Relaxed surfaces of FeCo3 (Pm-3m)

Miller indices refer to the conventional cell with roughly a = 3.5 Å. A slab's termination, or an adsorbate's site, needn't be the most stable one. Unless it was free, the lattice is the bulk crystal's, which may come from another functional.

A (111) slab (15 Co and 5 Fe atoms, net moment 41.3 μB), relaxed in r2SCAN:
20
Lattice="5.0013 0 0 2.5007 4.3313 0 0 0 22.3071" pbc="T T F"
Fe 0 0 7.032
Co 2.501 0.007 7.098
Co 1.256 2.162 7.098
Co 3.745 2.162 7.098
Co 1.245 0.719 9.104
Co 3.756 0.719 9.104
Co 2.501 2.893 9.104
Fe 5.001 2.888 9.147
Fe 2.501 1.444 11.154
Co 5.001 1.444 11.154
Co 3.751 3.609 11.154
Co 6.252 3.609 11.154
Fe 0 0 13.16
Co 3.756 2.169 13.204
Co 6.247 2.169 13.204
Co 5.001 4.325 13.204
Co 1.256 0.725 15.209
Co 3.745 0.725 15.209
Co 2.501 2.881 15.209
Fe 5.001 2.888 15.275

A (110) slab (15 Co and 5 Fe atoms, net moment 41.2 μB), relaxed in r2SCAN with the first 8 atoms held:
20
Lattice="3.5365 0 0 0 5.0013 0 0 0 25.393" pbc="T T F"
Co 1.768 1.25 10.821
Co 1.768 3.751 10.821
Fe 0 0 12.071
Co 0 2.501 12.071
Co 1.768 1.25 13.322
Co 1.768 3.751 13.322
Co 0 0 14.572
Fe 0 2.501 14.572
Fe 0 0 7.131
Co 0 2.501 7.297
Co 1.768 1.237 8.286
Co 1.768 3.764 8.286
Co 0 0 9.56
Fe 0 2.501 9.607
Co 1.768 1.251 15.825
Co 1.768 3.75 15.825
Fe 0 0 17.055
Co 0 2.501 17.15
Co 1.768 1.267 18.159
Co 1.768 3.734 18.159

A (221) slab (54 Co and 18 Fe atoms, net moment 149.1 μB), relaxed in r2SCAN:
72
Lattice="5.0013 0 0 0 15.004 0 0 0 24.7494" pbc="T T F"
Co 1.237 1.027 7.289
Co 3.764 1.027 7.289
Fe 0 6.76 7.722
Fe 2.501 13.964 7.73
Co 0 13.995 7.776
Co 2.501 6.463 7.875
Co 1.206 4.568 8.274
Co 3.796 4.568 8.274
Co 1.25 11.962 8.338
Co 3.751 11.962 8.338
Co 0 2.518 8.763
Fe 2.501 2.537 8.808
Fe 0 9.89 8.758
Co 2.501 9.944 8.787
Co 1.261 7.934 9.393
Co 3.741 7.934 9.393
Co 1.267 0.429 9.463
Co 3.734 0.429 9.463
Co 0 5.877 9.981
Co 2.501 13.336 10.042
Fe 2.501 5.84 10.087
Fe 0 13.371 10.079
Co 1.245 3.752 10.578
Co 3.756 3.752 10.578
Co 1.241 11.235 10.591
Co 3.761 11.235 10.591
Fe 0 1.676 11.185
Co 2.501 1.684 11.201
Co 0 9.148 11.16
Fe 2.501 9.16 11.175
Co 1.245 7.091 11.792
Co 3.756 7.091 11.792
Co 1.254 14.605 11.818
Co 3.747 14.605 11.818
Fe 0 5.001 12.375
Co 2.501 5.001 12.375
Co 0 12.503 12.375
Fe 2.501 12.503 12.375
Co 1.254 10.401 12.931
Co 3.747 10.401 12.931
Co 1.245 2.912 12.957
Co 3.756 2.912 12.957
Co 2.501 8.319 13.548
Fe 2.501 0.842 13.574
Co 0 0.855 13.59
Fe 0 8.327 13.564
Co 1.245 6.251 14.172
Co 3.756 6.251 14.172
Co 1.241 13.771 14.159
Co 3.761 13.771 14.159
Fe 2.501 4.163 14.662
Fe 0 11.636 14.67
Co 2.501 11.671 14.708
Co 0 4.126 14.768
Co 1.267 9.574 15.286
Co 3.734 9.574 15.286
Co 1.261 2.069 15.357
Co 3.741 2.069 15.357
Fe 2.501 7.466 15.941
Fe 0 0.113 15.991
Co 2.501 0.058 15.963
Co 0 7.485 15.986
Co 1.25 13.044 16.412
Co 3.751 13.044 16.412
Co 1.206 5.434 16.476
Co 3.796 5.434 16.476
Co 2.501 3.54 16.875
Fe 0 3.242 17.027
Co 0 11.012 16.974
Fe 2.501 11.042 17.019
Co 1.237 8.975 17.46
Co 3.764 8.975 17.46

A (100) slab (9 Co and 3 Fe atoms, net moment 25.2 μB), relaxed in r2SCAN with the first 4 atoms held:
12
Lattice="3.5365 0 0 0 3.5365 0 0 0 22.9812" pbc="T T F"
Co 1.768 0 10.606
Co 0 1.768 10.606
Fe 0 0 12.375
Co 1.768 1.768 12.375
Co 1.768 0 7.086
Co 0 1.768 7.086
Fe 0 0 8.843
Co 1.768 1.768 8.808
Co 1.768 0 14.144
Co 0 1.768 14.144
Fe 0 0 15.917
Co 1.768 1.768 15.856

A (111) slab with N added as an adsorbate (45 Co, 15 Fe and 1 N atoms, net moment 123.3 μB), relaxed in r2SCAN with the first 36 atoms held:
61
Lattice="7.502 4.3313 0 0 8.6626 0 0 0 22.3071" pbc="T T F"
Fe 0 0 5.782
Co 1.256 2.162 5.848
Co 3.745 2.162 5.848
Co 0 4.338 5.848
Fe 2.501 4.331 5.782
Co 5.001 4.338 5.848
Co 1.244 6.494 5.848
Co 3.757 6.494 5.848
Co 6.246 6.494 5.848
Co 2.501 8.669 5.848
Fe 5.001 8.663 5.782
Co 6.258 10.825 5.848
Co 1.245 0.719 7.854
Fe 0 2.888 7.897
Co 2.501 2.893 7.854
Fe 5.001 2.888 7.897
Co 1.255 5.05 7.854
Co 3.746 5.05 7.854
Co 6.257 5.05 7.854
Co 0 7.225 7.854
Fe 2.501 7.219 7.897
Co 5.001 7.225 7.854
Co 3.756 9.381 7.854
Co 6.247 9.381 7.854
Co 0 1.444 9.904
Fe 2.501 1.444 9.904
Co 1.25 3.609 9.904
Co 3.751 3.609 9.904
Co 6.252 3.609 9.904
Fe 0 5.775 9.904
Co 2.501 5.775 9.904
Fe 5.001 5.775 9.904
Co 1.25 7.941 9.904
Co 3.751 7.941 9.904
Co 6.252 7.941 9.904
Co 5.001 10.106 9.904
Co 1.241 2.161 11.925
Co 3.751 2.176 11.925
Fe 2.493 4.336 11.937
Co 4.992 4.326 11.925
Co 3.751 6.507 11.925
Co 6.261 6.492 11.925
Fe 0 8.653 11.937
Co 2.51 8.657 11.925
Fe 5.009 8.667 11.937
Co 0 4.338 11.994
Co 1.245 6.494 11.994
Co 6.257 10.825 11.994
Co 2.482 2.868 13.908
Co 6.225 5.047 13.908
Co 3.759 5.08 13.908
Co 5.02 7.199 13.908
Co 1.277 9.378 13.908
Co 3.743 9.411 13.908
Fe 0 2.821 13.973
Fe 4.944 2.921 13.973
Fe 2.558 7.252 13.973
Co 1.306 5.021 14.072
Co 0 7.283 14.072
Co 6.196 9.352 14.072
N 0 5.775 15.024

A (111) slab with N added as an adsorbate (45 Co, 15 Fe and 1 N atoms, net moment 123.8 μB), relaxed in r2SCAN with the first 36 atoms held:
61
Lattice="7.502 4.3313 0 0 8.6626 0 0 0 22.3071" pbc="T T F"
Fe 0 0 5.782
Co 1.256 2.162 5.848
Co 3.745 2.162 5.848
Co 0 4.338 5.848
Fe 2.501 4.331 5.782
Co 5.001 4.338 5.848
Co 1.244 6.494 5.848
Co 3.757 6.494 5.848
Co 6.246 6.494 5.848
Co 2.501 8.669 5.848
Fe 5.001 8.663 5.782
Co 6.258 10.825 5.848
Co 1.245 0.719 7.854
Fe 0 2.888 7.897
Co 2.501 2.893 7.854
Fe 5.001 2.888 7.897
Co 1.255 5.05 7.854
Co 3.746 5.05 7.854
Co 6.257 5.05 7.854
Co 0 7.225 7.854
Fe 2.501 7.219 7.897
Co 5.001 7.225 7.854
Co 3.756 9.381 7.854
Co 6.247 9.381 7.854
Co 0 1.444 9.904
Fe 2.501 1.444 9.904
Co 1.25 3.609 9.904
Co 3.751 3.609 9.904
Co 6.252 3.609 9.904
Fe 0 5.775 9.904
Co 2.501 5.775 9.904
Fe 5.001 5.775 9.904
Co 1.25 7.941 9.904
Co 3.751 7.941 9.904
Co 6.252 7.941 9.904
Co 5.001 10.106 9.904
Fe 2.511 4.327 11.889
Co 1.245 6.492 11.937
Co 3.725 6.499 11.927
Fe 4.991 8.659 11.889
Co 3.777 10.83 11.927
Co 6.257 10.823 11.937
Co 1.244 2.161 11.977
Co 0 4.301 11.963
Co 5.012 4.338 11.97
Co 6.258 6.493 11.977
Fe 0 8.657 12.001
Co 2.49 8.669 11.97
Co 2.532 3.057 13.885
Co 1.253 5.205 13.911
Co 3.766 5.214 13.924
Co 4.97 7.389 13.885
Co 3.736 9.545 13.924
Co 6.249 9.537 13.911
Fe 5.019 3.02 13.99
Co 0 7.301 14.021
Fe 2.483 7.352 13.99
Co 1.318 0.842 14.078
Fe 0 3.071 14.096
Co 6.184 5.173 14.078
N 0 1.499 15.053

A (111) slab with O added as an adsorbate (45 Co, 15 Fe and 1 O atoms, net moment 124.6 μB), relaxed in r2SCAN with the first 36 atoms held:
61
Lattice="7.502 4.3313 0 0 8.6626 0 0 0 22.3071" pbc="T T F"
Fe 0 0 5.782
Co 1.256 2.162 5.848
Co 3.745 2.162 5.848
Co 0 4.338 5.848
Fe 2.501 4.331 5.782
Co 5.001 4.338 5.848
Co 1.244 6.494 5.848
Co 3.757 6.494 5.848
Co 6.246 6.494 5.848
Co 2.501 8.669 5.848
Fe 5.001 8.663 5.782
Co 6.258 10.825 5.848
Co 1.245 0.719 7.854
Fe 0 2.888 7.897
Co 2.501 2.893 7.854
Fe 5.001 2.888 7.897
Co 1.255 5.05 7.854
Co 3.746 5.05 7.854
Co 6.257 5.05 7.854
Co 0 7.225 7.854
Fe 2.501 7.219 7.897
Co 5.001 7.225 7.854
Co 3.756 9.381 7.854
Co 6.247 9.381 7.854
Co 0 1.444 9.904
Fe 2.501 1.444 9.904
Co 1.25 3.609 9.904
Co 3.751 3.609 9.904
Co 6.252 3.609 9.904
Fe 0 5.775 9.904
Co 2.501 5.775 9.904
Fe 5.001 5.775 9.904
Co 1.25 7.941 9.904
Co 3.751 7.941 9.904
Co 6.252 7.941 9.904
Co 5.001 10.106 9.904
Fe 2.518 4.324 11.878
Co 1.249 6.483 11.931
Co 3.723 6.493 11.916
Fe 4.984 8.655 11.878
Co 3.779 10.824 11.916
Co 6.253 10.814 11.931
Co 1.243 2.158 11.987
Co 0 4.296 11.973
Co 5.026 4.335 11.982
Co 6.259 6.489 11.987
Fe 0 8.654 12.005
Co 2.476 8.666 11.982
Co 2.527 3.051 13.871
Co 1.267 5.185 13.911
Co 3.782 5.207 13.92
Co 4.975 7.383 13.871
Co 3.72 9.538 13.92
Co 6.235 9.516 13.911
Fe 4.994 2.996 13.992
Co 0 7.238 13.98
Fe 2.508 7.327 13.992
Co 1.339 0.794 14.137
Fe 0 3.064 14.122
Co 6.163 5.125 14.137
O 0 1.508 15.197

A (111) slab with O added as an adsorbate (45 Co, 15 Fe and 1 O atoms, net moment 124.1 μB), relaxed in r2SCAN with the first 36 atoms held:
61
Lattice="7.502 4.3313 0 0 8.6626 0 0 0 22.3071" pbc="T T F"
Fe 0 0 5.782
Co 1.256 2.162 5.848
Co 3.745 2.162 5.848
Co 0 4.338 5.848
Fe 2.501 4.331 5.782
Co 5.001 4.338 5.848
Co 1.244 6.494 5.848
Co 3.757 6.494 5.848
Co 6.246 6.494 5.848
Co 2.501 8.669 5.848
Fe 5.001 8.663 5.782
Co 6.258 10.825 5.848
Co 1.245 0.719 7.854
Fe 0 2.888 7.897
Co 2.501 2.893 7.854
Fe 5.001 2.888 7.897
Co 1.255 5.05 7.854
Co 3.746 5.05 7.854
Co 6.257 5.05 7.854
Co 0 7.225 7.854
Fe 2.501 7.219 7.897
Co 5.001 7.225 7.854
Co 3.756 9.381 7.854
Co 6.247 9.381 7.854
Co 0 1.444 9.904
Fe 2.501 1.444 9.904
Co 1.25 3.609 9.904
Co 3.751 3.609 9.904
Co 6.252 3.609 9.904
Fe 0 5.775 9.904
Co 2.501 5.775 9.904
Fe 5.001 5.775 9.904
Co 1.25 7.941 9.904
Co 3.751 7.941 9.904
Co 6.252 7.941 9.904
Co 5.001 10.106 9.904
Co 1.248 2.161 11.918
Co 3.748 2.17 11.918
Fe 2.493 4.336 11.944
Co 4.996 4.332 11.918
Co 3.754 6.501 11.918
Co 6.254 6.492 11.918
Fe 0 8.653 11.944
Co 2.506 8.663 11.918
Fe 5.009 8.667 11.944
Co 0 4.339 11.985
Co 1.244 6.493 11.985
Co 6.258 10.824 11.985
Fe 0 2.787 13.929
Co 2.471 2.863 13.924
Fe 4.914 2.938 13.929
Co 6.216 5.04 13.924
Co 3.758 5.091 13.924
Co 5.031 7.194 13.924
Fe 2.588 7.269 13.929
Co 1.286 9.371 13.924
Co 3.744 9.422 13.924
Co 1.333 5.006 14.08
Co 0 7.314 14.08
Co 6.169 9.337 14.08
O 0 5.775 15.116

A (111) slab with O added as an adsorbate (45 Co, 15 Fe and 1 O atoms, net moment 124.7 μB), relaxed in r2SCAN with the first 36 atoms held:
61
Lattice="7.502 4.3313 0 0 8.6626 0 0 0 22.3071" pbc="T T F"
Fe 0 0 5.782
Co 1.256 2.162 5.848
Co 3.745 2.162 5.848
Co 0 4.338 5.848
Fe 2.501 4.331 5.782
Co 5.001 4.338 5.848
Co 1.244 6.494 5.848
Co 3.757 6.494 5.848
Co 6.246 6.494 5.848
Co 2.501 8.669 5.848
Fe 5.001 8.663 5.782
Co 6.258 10.825 5.848
Co 1.245 0.719 7.854
Fe 0 2.888 7.897
Co 2.501 2.893 7.854
Fe 5.001 2.888 7.897
Co 1.255 5.05 7.854
Co 3.746 5.05 7.854
Co 6.257 5.05 7.854
Co 0 7.225 7.854
Fe 2.501 7.219 7.897
Co 5.001 7.225 7.854
Co 3.756 9.381 7.854
Co 6.247 9.381 7.854
Co 0 1.444 9.904
Fe 2.501 1.444 9.904
Co 1.25 3.609 9.904
Co 3.751 3.609 9.904
Co 6.252 3.609 9.904
Fe 0 5.775 9.904
Co 2.501 5.775 9.904
Fe 5.001 5.775 9.904
Co 1.25 7.941 9.904
Co 3.751 7.941 9.904
Co 6.252 7.941 9.904
Co 5.001 10.106 9.904
Fe 0.004 0.008 11.938
Co 1.248 2.144 11.945
Co 0.006 4.334 11.937
Fe 2.501 4.323 11.929
Co 4.995 4.334 11.937
Co 6.265 6.507 11.927
Fe 4.997 8.67 11.938
Co 3.753 10.807 11.945
Co 6.239 10.838 11.927
Co 1.284 6.502 11.953
Co 3.718 6.502 11.953
Co 2.501 8.649 12.008
Co 2.501 2.712 13.929
Co 1.25 4.837 13.937
Co 3.752 4.837 13.937
Co 6.284 4.817 13.935
Co 5.029 6.895 13.877
Co 6.22 9.148 13.935
Co 7.474 11.227 13.877
Fe 0.036 2.704 13.973
Fe 4.965 11.367 13.973
Co 1.194 9.19 14.061
Co 3.808 9.19 14.061
Fe 2.501 6.944 14.174
O 2.501 8.492 15.203
